Relaxed point defects in MgZn2Te2Se (Cmc21)

Each is one defect in a periodic cell, named by the atoms that it adds and removes. Nearby atoms may have rearranged, and its site needn't be the most stable one. Unless it was free, the lattice is the bulk crystal's, which may come from another functional.

Mg in place of one Te atom (Mg9Se8Te15Zn16, charge +3, atomic moments summing to 0.3 μB), relaxed in r2SCAN+rVV10:
48
Lattice="0 7.3957 -7.0297 0 7.3957 7.0297 12.7451 0 0" pbc="T T T"
Te 8.661 8.463 -4.645
Te 10.549 4.833 -4.542
Te 2.131 4.872 -4.523
Te 4.271 8.58 -4.526
Se 6.348 4.955 -4.406
Se 12.722 8.617 -4.401
Zn 2.007 9.736 -3.958
Zn 8.409 6.049 -3.657
Zn 4.316 6.065 -3.681
Zn 10.69 9.831 -3.723
Mg 6.633 9.882 -3.639
Mg 12.676 6.226 -3.462
Mg 3.931 10.877 -2.185
Te 10.526 2.49 -1.078
Te 4.128 6.135 -1.056
Te 10.562 9.934 -1.096
Te 8.503 13.573 -1.104
Te 2.101 2.443 -1.044
Te 8.457 6.201 -1.043
Se 6.254 9.889 -1.035
Te 4.197 13.55 -1.038
Se 6.361 2.412 -0.903
Se 12.709 6.052 -0.911
Se 12.644 13.507 -0.906
Zn 8.408 1.235 -0.226
Zn 4.309 1.399 -0.158
Zn 10.613 4.941 -0.19
Zn 8.455 8.659 -0.194
Zn 1.985 4.906 -0.147
Zn 10.602 12.371 -0.104
Mg 12.631 1.117 0.043
Zn 4.628 8.4 -0.028
Zn 1.951 12.799 0.02
Mg 6.336 4.788 0.052
Mg 6.44 12.235 0.102
Mg 12.299 8.269 0.172
Te 10.515 4.883 2.438
Te 8.46 8.57 2.421
Te 2.106 4.892 2.53
Te 4.172 8.643 2.482
Se 6.28 4.911 2.635
Se 12.695 8.627 2.619
Zn 8.355 6.096 3.305
Zn 4.291 6.19 3.283
Zn 1.959 9.784 3.344
Zn 10.625 9.765 3.339
Mg 12.626 6.256 3.576
Mg 6.382 9.986 3.578

Mg in place of one Te atom (Mg9Se8Te15Zn16, charge -1, atomic moments summing to 0.4 μB), relaxed in r2SCAN+rVV10:
48
Lattice="0 7.3957 -7.0297 0 7.3957 7.0297 12.7451 0 0" pbc="T T T"
Se 12.534 8.511 -4.561
Te 4.14 8.57 -4.555
Te 8.488 8.599 -4.62
Se 6.373 4.947 -4.447
Te 2.128 4.973 -4.384
Zn 8.44 6.102 -3.741
Zn 10.643 9.822 -3.718
Zn 4.372 6.142 -3.636
Mg 6.337 9.958 -3.529
Mg 12.654 6.242 -3.37
Zn 1.73 9.144 -3.215
Mg 2.854 10.703 -1.531
Te 10.606 2.594 -1.138
Te 8.56 6.193 -1.093
Te 10.709 9.902 -1.099
Te 8.477 13.628 -1.095
Te 2.157 2.465 -1.014
Te 4.231 6.202 -0.984
Se 6.486 9.824 -0.953
Te 4.056 13.374 -1.032
Se 12.676 13.568 -1.024
Se 6.318 2.373 -0.942
Se 0.104 6.327 -0.814
Mg 0.593 9.039 -0.354
Zn 10.655 12.419 -0.299
Zn 4.283 1.146 -0.152
Zn 8.451 1.333 -0.239
Zn 10.791 5.092 -0.194
Zn 4.347 8.739 -0.202
Zn 8.553 8.679 -0.218
Mg 12.686 1.101 -0.061
Zn 2.043 4.961 -0.091
Mg 6.395 4.782 0.013
Mg 6.35 12.213 0.001
Zn 1.261 11.737 0.212
Te 10.607 4.911 2.432
Te 8.552 8.594 2.427
Se 0.079 8.698 2.388
Te 10.581 12.268 2.379
Te 4.169 8.606 2.462
Te 2.171 4.711 2.585
Se 6.364 4.965 2.575
Zn 10.782 9.778 3.23
Zn 4.28 6.111 3.341
Zn 8.426 6.109 3.292
Mg 0.078 6.33 3.434
Zn 1.996 9.856 3.381
Mg 6.362 9.949 3.516

Mg in place of one Te atom (Mg9Se8Te15Zn16, charge -3, atomic moments summing to 0.4 μB), relaxed in r2SCAN+rVV10:
48
Lattice="0 7.3957 -7.0297 0 7.3957 7.0297 12.7451 0 0" pbc="T T T"
Se 12.418 8.476 -4.667
Te 8.395 8.626 -4.551
Te 2.17 4.94 -4.486
Te 4.071 8.615 -4.507
Se 6.378 4.954 -4.434
Zn 8.449 6.103 -3.723
Zn 10.601 9.8 -3.687
Zn 4.344 6.167 -3.613
Mg 12.741 6.246 -3.426
Mg 6.197 9.982 -3.368
Zn 1.475 9.277 -3.18
Mg 3.083 10.649 -1.72
Te 10.576 2.588 -1.144
Te 8.571 6.205 -1.074
Te 10.831 9.863 -1.077
Te 8.446 13.574 -1.054
Se 12.61 13.625 -1.098
Te 2.189 2.495 -1.009
Te 4.289 6.151 -0.975
Te 4.045 13.425 -0.958
Se 6.39 2.399 -0.909
Se 0.079 6.316 -0.868
Se 6.427 9.72 -0.837
Mg 0.959 9.054 -0.433
Zn 10.668 12.373 -0.309
Zn 8.46 1.286 -0.179
Zn 10.796 5.083 -0.209
Zn 8.587 8.753 -0.249
Mg 12.704 1.14 -0.135
Zn 4.338 1.162 -0.102
Zn 2.059 5.015 -0.146
Zn 3.858 8.745 -0.136
Zn 1.339 11.748 -0.055
Mg 6.284 12.118 0.006
Mg 6.423 4.783 0.051
Te 10.594 4.898 2.433
Te 8.58 8.588 2.44
Se 0.122 8.73 2.369
Te 10.599 12.269 2.385
Te 2.141 4.755 2.505
Se 6.363 4.951 2.616
Te 4.249 8.544 2.58
Zn 10.814 9.768 3.221
Zn 8.419 6.111 3.321
Zn 4.253 6.063 3.438
Mg 0.075 6.363 3.377
Zn 2.076 9.84 3.386
Mg 6.4 9.957 3.551

Zn in place of one Se atom (Mg8Se7Te16Zn17, charge +4), relaxed in r2SCAN+rVV10:
48
Lattice="0 7.3957 -7.0297 0 7.3957 7.0297 12.7451 0 0" pbc="T T T"
Te 4.257 8.456 -4.71
Te 8.501 8.465 -4.683
Te 10.546 4.909 -4.621
Se 6.401 4.904 -4.499
Zn 4.409 6.033 -3.728
Zn 8.371 6.052 -3.686
Zn 2.605 10.008 -3.652
Mg 6.372 9.913 -3.643
Zn 10.127 10.007 -3.567
Mg 0.033 5.734 -3.358
Zn 12.679 11.014 -1.656
Te 2.285 2.502 -1.156
Te 8.47 13.551 -1.156
Te 10.441 2.504 -1.14
Te 4.217 6.134 -1.139
Te 8.53 6.139 -1.097
Te 2.146 9.808 -1.092
Se 6.351 9.825 -1.07
Se 6.364 2.384 -0.992
Te 10.514 9.804 -0.999
Se 0.005 13.379 -1.033
Se 12.74 6.045 -0.883
Zn 4.379 1.195 -0.302
Zn 8.346 1.202 -0.279
Zn 2.084 4.93 -0.239
Zn 10.664 4.922 -0.209
Zn 4.6 8.46 -0.155
Zn 2.224 12.414 -0.214
Zn 10.523 12.434 -0.158
Zn 8.083 8.459 -0.119
Mg 6.368 4.739 -0.04
Mg 6.374 12.156 -0.001
Mg 12.726 8.355 0.119
Te 2.206 4.902 2.378
Te 10.612 4.874 2.42
Te 8.5 8.543 2.411
Te 4.251 8.566 2.382
Te 2.233 12.284 2.364
Se 6.402 4.906 2.501
Se 12.739 8.705 2.663
Zn 4.415 6.101 3.227
Zn 2.15 9.821 3.237
Zn 8.394 6.076 3.257
Zn 10.587 9.833 3.25
Mg 0.041 6.261 3.367
Mg 6.377 9.953 3.505
Te 4.287 6.149 5.845
Mg 12.733 8.551 5.927

Zn in place of one Se atom (Mg8Se7Te16Zn17, charge -2), relaxed in r2SCAN+rVV10:
48
Lattice="0 7.3957 -7.0297 0 7.3957 7.0297 12.7451 0 0" pbc="T T T"
Zn 0.018 8.988 -4.941
Te 4.372 8.571 -4.582
Te 8.389 8.573 -4.588
Te 2.02 5.103 -4.533
Te 10.718 5.106 -4.53
Se 6.369 4.864 -4.434
Zn 4.33 6.093 -3.738
Zn 8.402 6.096 -3.739
Zn 10.804 9.074 -3.573
Zn 1.955 9.014 -3.545
Mg 6.382 10.052 -3.469
Mg 12.737 6.957 -3.285
Te 2.254 2.578 -1.195
Te 10.503 2.576 -1.183
Te 4.202 6.217 -1.065
Te 8.531 6.219 -1.067
Se 0 13.488 -1.094
Te 4.216 13.602 -1.058
Te 8.528 13.601 -1.057
Te 2.19 9.959 -0.969
Te 10.559 9.964 -0.971
Se 6.375 2.45 -0.94
Se 6.374 9.837 -0.91
Se 12.738 6.165 -0.796
Mg 0.011 1.16 -0.364
Zn 4.321 1.296 -0.181
Zn 8.428 1.296 -0.184
Zn 4.309 8.694 -0.165
Zn 8.442 8.698 -0.163
Zn 2.045 4.978 -0.097
Zn 10.684 4.982 -0.096
Zn 2.023 12.446 -0.131
Zn 10.722 12.448 -0.128
Mg 6.368 4.839 0.014
Mg 6.371 12.218 0.031
Mg 0.001 8.59 0.081
Te 2.152 4.625 2.501
Te 10.588 4.632 2.502
Te 4.167 8.563 2.46
Te 8.583 8.571 2.463
Se 6.374 5.024 2.582
Se 0.002 8.687 2.642
Zn 2.062 9.97 3.225
Zn 10.693 9.972 3.236
Zn 4.204 6.037 3.313
Zn 8.536 6.044 3.314
Mg 0.003 6.166 3.364
Mg 6.372 9.878 3.529

Zn in place of one Se atom (Mg8Se7Te16Zn17, charge -4), loosely relaxed in r2SCAN+rVV10:
48
Lattice="0 7.3957 -7.0297 0 7.3957 7.0297 12.7451 0 0" pbc="T T T"
Te 4.282 8.616 -4.554
Te 8.465 8.609 -4.565
Te 2.038 4.975 -4.522
Te 10.705 4.975 -4.522
Se 6.368 4.982 -4.446
Mg 12.742 7.078 -3.913
Zn 4.278 6.139 -3.733
Zn 8.463 6.136 -3.741
Zn 1.779 9.007 -3.473
Zn 10.962 9.024 -3.476
Mg 6.381 10.031 -3.527
Se 12.743 13.325 -1.152
Te 2.122 2.438 -1.126
Te 10.639 2.447 -1.112
Te 4.176 6.17 -1.055
Te 8.556 6.171 -1.058
Te 4.219 13.616 -1.057
Se 12.741 6.101 -1.02
Se 6.377 9.832 -0.954
Te 8.522 13.612 -1.044
Se 6.376 2.47 -0.877
Te 2.231 9.913 -0.937
Te 10.518 9.908 -0.939
Zn 8.472 1.315 -0.157
Zn 4.345 8.654 -0.155
Zn 4.279 1.314 -0.146
Zn 1.945 4.921 -0.13
Zn 10.789 4.931 -0.11
Mg 0.004 8.472 -0.054
Zn 8.405 8.653 -0.147
Zn 2.041 12.392 -0.111
Zn 10.701 12.386 -0.113
Mg 6.368 4.868 0.047
Mg 6.368 12.214 0.018
Mg 0.02 0.8 0.102
Zn 12.742 2.291 2.155
Te 2.262 4.757 2.465
Te 10.474 4.767 2.489
Se 0.004 8.596 2.545
Te 4.287 8.681 2.476
Te 8.469 8.693 2.484
Se 6.378 5.048 2.607
Mg 0.003 6.097 3.306
Zn 4.254 6.18 3.277
Zn 8.492 6.2 3.295
Zn 2.04 9.855 3.275
Zn 10.723 9.857 3.287
Mg 6.371 10.056 3.612

Zn in place of one Se atom (Mg8Se7Te16Zn17, charge +3, atomic moments summing to 0.6 μB), relaxed in r2SCAN+rVV10:
48
Lattice="0 7.3957 -7.0297 0 7.3957 7.0297 12.7451 0 0" pbc="T T T"
Te 2.203 4.927 -4.644
Te 10.55 4.932 -4.644
Te 4.202 8.535 -4.631
Te 8.533 8.534 -4.627
Se 6.376 4.957 -4.474
Zn 4.367 6.09 -3.697
Zn 8.385 6.087 -3.689
Mg 6.367 9.935 -3.551
Zn 2.416 9.982 -3.564
Zn 10.304 9.989 -3.553
Mg 0.005 5.746 -3.315
Zn 12.737 10.756 -2.717
Se 0.003 13.156 -1.231
Te 2.221 2.467 -1.1
Te 10.52 2.463 -1.101
Te 4.229 6.12 -1.095
Te 8.521 6.113 -1.086
Te 4.258 13.55 -1.09
Te 8.493 13.55 -1.089
Se 6.372 2.374 -0.953
Te 2.206 9.808 -0.972
Se 6.374 9.777 -0.998
Te 10.54 9.806 -0.966
Se 0 6.09 -0.839
Zn 4.36 1.22 -0.233
Zn 8.383 1.219 -0.231
Zn 2.078 4.923 -0.238
Zn 10.675 4.913 -0.229
Zn 4.465 8.527 -0.175
Zn 8.278 8.521 -0.174
Zn 2.139 12.359 -0.225
Zn 10.61 12.358 -0.226
Mg 6.371 4.735 0.005
Mg 6.376 12.129 0.018
Mg 0.005 8.463 0.111
Te 2.25 4.92 2.389
Te 10.511 4.922 2.401
Te 4.252 8.579 2.42
Te 8.495 8.577 2.419
Se 6.375 4.918 2.553
Se -0.001 8.74 2.681
Mg 0.012 6.269 3.229
Zn 4.424 6.14 3.335
Zn 8.324 6.141 3.335
Zn 2.161 9.855 3.286
Zn 10.584 9.86 3.283
Mg 6.374 9.994 3.532
Mg -0.001 8.333 5.878

Zn in place of one Se atom (Mg8Se7Te16Zn17, charge -1, atomic moments summing to 0.4 μB), relaxed in r2SCAN+rVV10:
48
Lattice="0 7.3957 -7.0297 0 7.3957 7.0297 12.7451 0 0" pbc="T T T"
Te 2.229 4.893 -4.578
Te 10.809 5.124 -4.551
Te 4.367 8.537 -4.582
Te 8.45 8.629 -4.603
Zn 12.699 8.982 -4.614
Se 6.474 4.911 -4.441
Zn 10.652 9.818 -3.818
Zn 4.433 6.069 -3.721
Zn 8.514 6.147 -3.737
Mg 6.384 10.046 -3.466
Mg 0.346 6.593 -3.392
Zn 2.03 8.861 -3.424
Te 2.142 2.496 -1.107
Te 10.517 2.576 -1.129
Te 4.171 6.179 -1.06
Te 8.5 6.235 -1.087
Te 10.561 9.944 -1.087
Te 4.215 13.584 -1.077
Te 8.526 13.615 -1.054
Te 2.204 9.909 -0.965
Se 0.014 13.487 -1.046
Se 6.326 2.447 -0.949
Se -0.001 6.147 -0.865
Se 6.35 9.83 -0.911
Mg 12.665 1.094 -0.154
Zn 4.283 1.276 -0.19
Zn 8.388 1.317 -0.208
Zn 10.659 5.031 -0.178
Zn 8.43 8.718 -0.195
Zn 2.049 12.415 -0.174
Zn 10.723 12.406 -0.167
Zn 2.018 4.945 -0.086
Zn 4.32 8.646 -0.131
Mg 6.354 4.831 0.007
Mg 12.732 8.565 0.018
Mg 6.373 12.214 0.027
Te 10.476 4.965 2.439
Te 8.559 8.704 2.435
Te 2.055 4.535 2.506
Te 4.173 8.474 2.489
Se 6.345 5.016 2.575
Se 12.728 8.674 2.588
Zn 4.155 5.937 3.306
Zn 8.384 6.224 3.329
Zn 2.053 9.805 3.296
Zn 10.73 9.979 3.283
Mg 0.024 6.208 3.41
Mg 6.329 9.925 3.52

Zn in place of one Se atom (Mg8Se7Te16Zn17, charge -3, atomic moments summing to 0.4 μB), loosely relaxed in r2SCAN+rVV10:
48
Lattice="0 7.3957 -7.0297 0 7.3957 7.0297 12.7451 0 0" pbc="T T T"
Zn 0.001 9.212 -4.893
Te 4.317 8.597 -4.567
Te 8.428 8.589 -4.571
Te 2.028 5.032 -4.542
Te 10.715 5.032 -4.541
Se 6.367 4.93 -4.438
Zn 4.295 6.119 -3.738
Zn 8.441 6.112 -3.742
Mg 12.739 6.956 -3.487
Zn 1.869 9.006 -3.476
Zn 10.874 9.031 -3.483
Mg 6.378 10.052 -3.51
Te 2.194 2.528 -1.178
Te 10.565 2.523 -1.171
Te 4.19 6.203 -1.062
Te 8.545 6.203 -1.061
Se 12.743 13.411 -1.135
Te 4.219 13.619 -1.058
Te 8.525 13.618 -1.056
Se 6.376 2.465 -0.897
Se 12.741 6.126 -0.902
Se 6.374 9.849 -0.941
Te 2.212 9.942 -0.94
Te 10.535 9.939 -0.94
Mg 0.014 1.006 -0.2
Zn 4.291 1.314 -0.16
Zn 8.457 1.312 -0.166
Zn 4.338 8.683 -0.162
Zn 8.409 8.684 -0.156
Zn 2.011 4.959 -0.1
Zn 10.725 4.958 -0.094
Zn 2.033 12.432 -0.135
Zn 10.708 12.429 -0.135
Mg 6.367 4.864 0.035
Mg 0.003 8.53 0.008
Mg 6.372 12.227 0.026
Te 2.211 4.685 2.489
Te 10.532 4.685 2.499
Te 4.243 8.621 2.463
Te 8.514 8.634 2.469
Se 6.376 5.049 2.596
Se 0.006 8.638 2.586
Zn 2.061 9.909 3.228
Zn 10.707 9.91 3.235
Mg 0.002 6.129 3.319
Zn 4.217 6.111 3.294
Zn 8.529 6.123 3.297
Mg 6.373 9.977 3.582

Zn in place of one Te atom (Mg8Se8Te15Zn17, charge -2), relaxed in r2SCAN+rVV10:
48
Lattice="0 7.3957 -7.0297 0 7.3957 7.0297 12.7451 0 0" pbc="T T T"
Te 10.61 4.911 -4.629
Te 4.128 8.581 -4.609
Te 8.475 8.604 -4.603
Se 12.626 8.618 -4.577
Te 2.162 4.93 -4.446
Se 6.371 4.947 -4.449
Zn 10.657 9.815 -3.771
Zn 8.431 6.102 -3.732
Zn 4.352 6.17 -3.638
Mg 0.007 6.325 -3.454
Mg 6.272 9.93 -3.468
Zn 1.787 9.736 -3.439
Zn 2.631 10.057 -1.272
Te 10.614 2.592 -1.1
Te 8.553 6.161 -1.075
Te 10.683 9.916 -1.131
Te 8.437 13.62 -1.073
Te 2.195 2.489 -1.028
Te 4.3 6.261 -1.005
Te 3.94 13.231 -1.011
Se 12.667 13.544 -1.008
Se 6.304 2.343 -0.935
Se 0.109 6.398 -0.892
Se 6.575 9.79 -0.919
Zn 10.634 12.416 -0.278
Zn 4.26 1 -0.19
Zn 8.428 1.331 -0.228
Zn 2.099 5.061 -0.216
Zn 10.828 5.124 -0.226
Zn 8.587 8.656 -0.202
Zn 4.327 8.908 -0.16
Mg 12.735 1.106 -0.081
Mg 0.417 9.077 -0.13
Mg 6.352 4.747 0.019
Zn 1.429 11.714 0.046
Mg 6.282 12.157 -0.005
Te 2.134 4.824 2.395
Te 10.59 4.925 2.416
Te 4.243 8.52 2.532
Te 8.578 8.599 2.451
Se 0.067 8.697 2.493
Se 6.358 4.929 2.592
Zn 8.4 6.108 3.31
Zn 10.777 9.82 3.283
Zn 4.26 6.03 3.406
Zn 2.088 9.822 3.378
Mg 0.057 6.303 3.458
Mg 6.367 9.951 3.535

Zn in place of one Te atom (Mg8Se8Te15Zn17, charge -4), relaxed in r2SCAN+rVV10:
48
Lattice="0 7.3957 -7.0297 0 7.3957 7.0297 12.7451 0 0" pbc="T T T"
Te 4.117 8.53 -4.688
Te 10.597 4.885 -4.628
Se 12.542 8.564 -4.624
Te 2.15 4.919 -4.543
Te 8.326 8.676 -4.492
Se 6.406 4.946 -4.441
Zn 4.348 6.135 -3.693
Zn 8.455 6.18 -3.739
Zn 10.583 9.741 -3.723
Mg 0.015 6.292 -3.48
Zn 1.77 9.48 -3.318
Mg 5.218 10.286 -2.856
Zn 2.929 10.372 -1.467
Te 2.211 2.522 -1.05
Te 10.621 2.535 -1.102
Te 8.574 6.188 -1.062
Te 10.877 9.861 -1.088
Se 12.652 13.592 -1.078
Se 6.516 2.442 -0.963
Te 4.308 6.106 -1.047
Te 8.455 13.549 -1.02
Te 4.104 13.552 -0.999
Se 0.03 6.308 -0.927
Se 6.512 9.69 -0.735
Mg 0.931 9.014 -0.465
Zn 4.457 1.226 -0.26
Zn 10.688 12.356 -0.288
Zn 10.793 5.049 -0.216
Zn 2.035 5.061 -0.208
Zn 8.662 8.731 -0.235
Zn 1.692 11.938 -0.223
Mg 0.036 1.114 -0.098
Zn 8.506 1.245 -0.075
Zn 3.787 8.638 -0.125
Mg 6.244 12.089 0.018
Mg 6.419 4.769 0.095
Te 2.108 4.784 2.398
Te 10.571 4.879 2.438
Se 0.092 8.715 2.378
Te 8.616 8.532 2.462
Te 4.245 8.548 2.569
Se 6.303 4.872 2.668
Zn 10.812 9.771 3.27
Zn 8.37 6.045 3.358
Zn 4.21 6.052 3.406
Mg 0.058 6.341 3.375
Zn 2.058 9.829 3.357
Mg 6.432 9.944 3.498

Zn in place of one Te atom (Mg8Se8Te15Zn17, charge -3, atomic moments summing to 0.4 μB), loosely relaxed in r2SCAN+rVV10:
48
Lattice="0 7.3957 -7.0297 0 7.3957 7.0297 12.7451 0 0" pbc="T T T"
Te 4.09 8.52 -4.712
Te 10.59 4.893 -4.628
Se 12.562 8.595 -4.602
Te 2.149 4.931 -4.518
Te 8.302 8.694 -4.499
Se 6.389 4.961 -4.415
Zn 10.566 9.753 -3.757
Zn 4.337 6.154 -3.659
Zn 8.447 6.197 -3.743
Mg 0 6.305 -3.484
Zn 1.781 9.595 -3.422
Mg 5.265 10.245 -2.895
Zn 2.83 10.162 -1.403
Te 2.217 2.503 -1.069
Te 10.624 2.545 -1.095
Te 8.559 6.16 -1.063
Te 10.818 9.888 -1.114
Se 6.43 2.394 -0.963
Te 4.308 6.213 -1.016
Te 4.051 13.373 -1.048
Te 8.463 13.591 -1.036
Se 12.69 13.555 -1.044
Se 0.064 6.328 -0.922
Se 6.636 9.764 -0.775
Mg 0.714 9.019 -0.356
Zn 4.388 1.098 -0.284
Zn 10.675 12.383 -0.282
Zn 2.072 5.058 -0.229
Zn 10.801 5.065 -0.207
Zn 8.705 8.655 -0.185
Zn 4.299 8.83 -0.154
Mg 0.035 1.105 -0.091
Zn 8.473 1.283 -0.087
Zn 1.649 11.817 -0.141
Mg 6.304 12.148 0.05
Mg 6.375 4.742 0.074
Te 2.11 4.801 2.382
Te 10.573 4.893 2.44
Se 0.078 8.703 2.387
Te 8.601 8.542 2.479
Te 4.229 8.564 2.529
Se 6.299 4.855 2.656
Zn 8.363 6.042 3.349
Zn 4.232 6.065 3.342
Zn 2.039 9.84 3.341
Zn 10.801 9.788 3.281
Mg 0.048 6.328 3.411
Mg 6.413 9.951 3.509

One interstitial Mg atom (Mg17Se16Te32Zn32, charge +2), relaxed in r2SCAN+rVV10:
97
Lattice="12.7451 -7.3957 0 -12.7451 -7.3957 0 0 -7.3957 -14.0594" pbc="T T T"
Mg -6.422 -17.382 -14.044
Mg 6.421 -17.382 -14.044
Mg 0 -13.66 -14.034
Mg 0 -18.532 -13.085
Se -0.001 -20.83 -11.613
Te -2.164 -17.271 -11.608
Te 2.165 -17.274 -11.608
Te -8.502 -13.611 -11.602
Te -4.196 -13.571 -11.637
Te 4.198 -13.572 -11.637
Te 8.503 -13.611 -11.602
Te -2.156 -9.884 -11.622
Te 2.155 -9.883 -11.622
Se 0.002 -13.501 -11.479
Se -6.365 -9.837 -11.486
Se 6.366 -9.838 -11.485
Zn -4.439 -15.988 -10.696
Zn 4.44 -15.989 -10.697
Zn -10.618 -12.404 -10.687
Zn -2.04 -12.356 -10.715
Zn 2.043 -12.354 -10.715
Zn 10.616 -12.398 -10.688
Zn -4.317 -8.7 -10.71
Zn 4.318 -8.7 -10.711
Mg 0 -8.502 -10.552
Mg 0.002 -15.843 -10.484
Mg -6.352 -12.214 -10.513
Mg 6.353 -12.214 -10.513
Te -4.207 -15.978 -8.095
Te 4.208 -15.978 -8.096
Te -10.591 -12.301 -8.09
Te -2.153 -12.283 -8.09
Te 2.153 -12.283 -8.09
Te 10.591 -12.3 -8.09
Te -4.213 -8.593 -8.089
Te 4.213 -8.594 -8.09
Se -6.359 -12.365 -7.962
Se 6.359 -12.365 -7.962
Se 0 -8.644 -7.994
Se 0 -16.051 -7.949
Zn -2.049 -17.21 -7.233
Zn 2.05 -17.21 -7.235
Zn -8.404 -13.508 -7.234
Zn -4.31 -13.495 -7.199
Zn 4.31 -13.495 -7.199
Zn 8.404 -13.508 -7.233
Zn -2.04 -9.8 -7.23
Zn 2.039 -9.8 -7.231
Mg 0 -13.66 -7.003
Mg -6.376 -9.981 -7.027
Mg 6.376 -9.98 -7.027
Mg -0.001 -6.288 -6.993
Te -4.193 -13.578 -4.56
Te 4.196 -13.579 -4.561
Te -10.566 -9.911 -4.611
Te -2.157 -9.881 -4.582
Te 2.159 -9.881 -4.582
Te 10.567 -9.911 -4.609
Te -4.222 -6.193 -4.603
Te 4.223 -6.193 -4.603
Se -6.394 -9.825 -4.468
Se 6.395 -9.825 -4.468
Se 0.002 -13.534 -4.431
Se 0 -6.136 -4.433
Zn -4.352 -8.673 -3.777
Zn 4.353 -8.673 -3.777
Zn -2.022 -12.354 -3.733
Zn 2.027 -12.354 -3.732
Zn -8.429 -8.669 -3.723
Zn 8.43 -8.668 -3.722
Zn -2.059 -4.986 -3.727
Zn 2.059 -4.986 -3.727
Mg 0.001 -15.955 -3.582
Mg -6.372 -12.203 -3.515
Mg 6.373 -12.203 -3.514
Mg 0.001 -8.518 -3.497
Te -8.557 -8.582 -1.082
Te -4.314 -8.572 -1.122
Te 4.314 -8.573 -1.122
Te 8.557 -8.582 -1.082
Te -2.184 -4.95 -1.087
Te 2.184 -4.95 -1.087
Te -2.101 -12.289 -1.025
Te 2.103 -12.288 -1.024
Se -0.001 -1.48 -1.033
Se 0 -8.709 -0.883
Se -6.408 -4.961 -0.946
Se 6.408 -4.961 -0.947
Zn -2.208 -9.718 -0.258
Zn 2.208 -9.716 -0.257
Zn -8.419 -6.126 -0.162
Zn -4.364 -6.102 -0.208
Zn 4.364 -6.102 -0.208
Zn 8.418 -6.125 -0.162
Zn -2.09 -2.488 -0.192
Zn 2.088 -2.488 -0.193
Mg 0.001 -13.973 -0.13

Te in place of one Zn atom (Mg16Se16Te33Zn31, charge +2), relaxed in r2SCAN+rVV10:
96
Lattice="12.7451 -7.3957 0 -12.7451 -7.3957 0 0 -7.3957 -14.0594" pbc="T T T"
Mg -6.356 -17.389 -14.04
Mg 6.402 -17.36 -14.04
Mg -0.002 -13.665 -14.032
Te -2.143 -17.301 -11.598
Te 2.266 -17.027 -11.613
Te -8.207 -13.656 -11.622
Te -4.214 -13.631 -11.613
Te 4.181 -13.581 -11.613
Te 8.426 -13.605 -11.626
Te -2.204 -9.963 -11.638
Te 2.168 -9.889 -11.602
Se 0.001 -13.519 -11.466
Se -6.325 -9.804 -11.47
Se 6.392 -9.848 -11.471
Se -0.378 -6.361 -11.55
Te -10.723 -12.416 -10.791
Zn -4.31 -16.098 -10.705
Zn -2.062 -12.406 -10.713
Zn 2.031 -12.366 -10.691
Zn 10.505 -12.358 -10.691
Zn 4.35 -8.784 -10.666
Zn -4.276 -8.661 -10.705
Zn 4.523 -15.966 -10.608
Mg -0.067 -15.858 -10.466
Mg 6.329 -12.211 -10.489
Mg -0.065 -8.686 -10.478
Mg -6.178 -12.109 -10.415
Te -4.201 -15.987 -8.086
Te -2.13 -12.29 -8.086
Te 2.179 -12.291 -8.067
Te 10.59 -12.276 -8.077
Te -4.178 -8.583 -8.081
Te 4.225 -8.62 -8.057
Te 4.28 -15.951 -8.016
Se -0.004 -16.038 -7.927
Se 6.391 -12.353 -7.938
Se -6.307 -12.337 -7.894
Te -10.504 -12.243 -7.894
Se 0.029 -8.683 -7.931
Zn -2.058 -17.198 -7.182
Zn 2.068 -17.042 -7.163
Zn -8.257 -13.583 -7.156
Zn -4.255 -13.524 -7.181
Zn 4.35 -13.458 -7.158
Zn 8.43 -13.506 -7.191
Zn -2.036 -9.819 -7.188
Zn 2.057 -9.835 -7.149
Mg 0.016 -13.647 -6.967
Mg 6.409 -9.981 -6.986
Mg -0.065 -6.325 -6.982
Mg -6.306 -9.951 -6.944
Te -4.197 -13.61 -4.562
Te -10.554 -9.911 -4.56
Te -2.147 -9.898 -4.566
Te 10.589 -9.915 -4.565
Te -4.205 -6.21 -4.568
Te 4.223 -6.215 -4.553
Te 4.224 -13.592 -4.53
Te 2.163 -9.919 -4.523
Se 0.011 -13.528 -4.406
Se -6.352 -9.829 -4.402
Se 6.386 -9.827 -4.436
Se 0.012 -6.135 -4.437
Zn -2.049 -12.376 -3.704
Zn 2.056 -12.399 -3.656
Zn -8.387 -8.677 -3.684
Zn -4.302 -8.679 -3.681
Zn 4.339 -8.707 -3.698
Zn 8.433 -8.689 -3.692
Zn -2.047 -4.998 -3.692
Zn 2.053 -4.999 -3.681
Mg 0.002 -15.929 -3.513
Mg -6.347 -12.22 -3.49
Mg 6.398 -12.207 -3.497
Mg 0 -8.519 -3.475
Te -2.193 -12.267 -1.075
Te 4.24 -8.594 -1.06
Te 8.542 -8.584 -1.062
Te -2.159 -4.912 -1.066
Te 2.162 -4.897 -1.056
Te 2.141 -12.317 -0.975
Te -8.522 -8.607 -1.044
Te -4.209 -8.596 -1.049
Se 0.003 -1.321 -0.955
Se 0.001 -8.661 -0.903
Se 6.359 -4.971 -0.933
Se -6.347 -4.948 -0.929
Zn 2.062 -9.792 -0.272
Zn -8.378 -6.117 -0.279
Zn -2.054 -9.807 -0.175
Zn -4.312 -6.121 -0.193
Zn 4.323 -6.112 -0.195
Zn 8.406 -6.108 -0.205
Zn -2.059 -2.434 -0.211
Zn 2.054 -2.419 -0.184
Mg -0.094 -13.736 -0.065
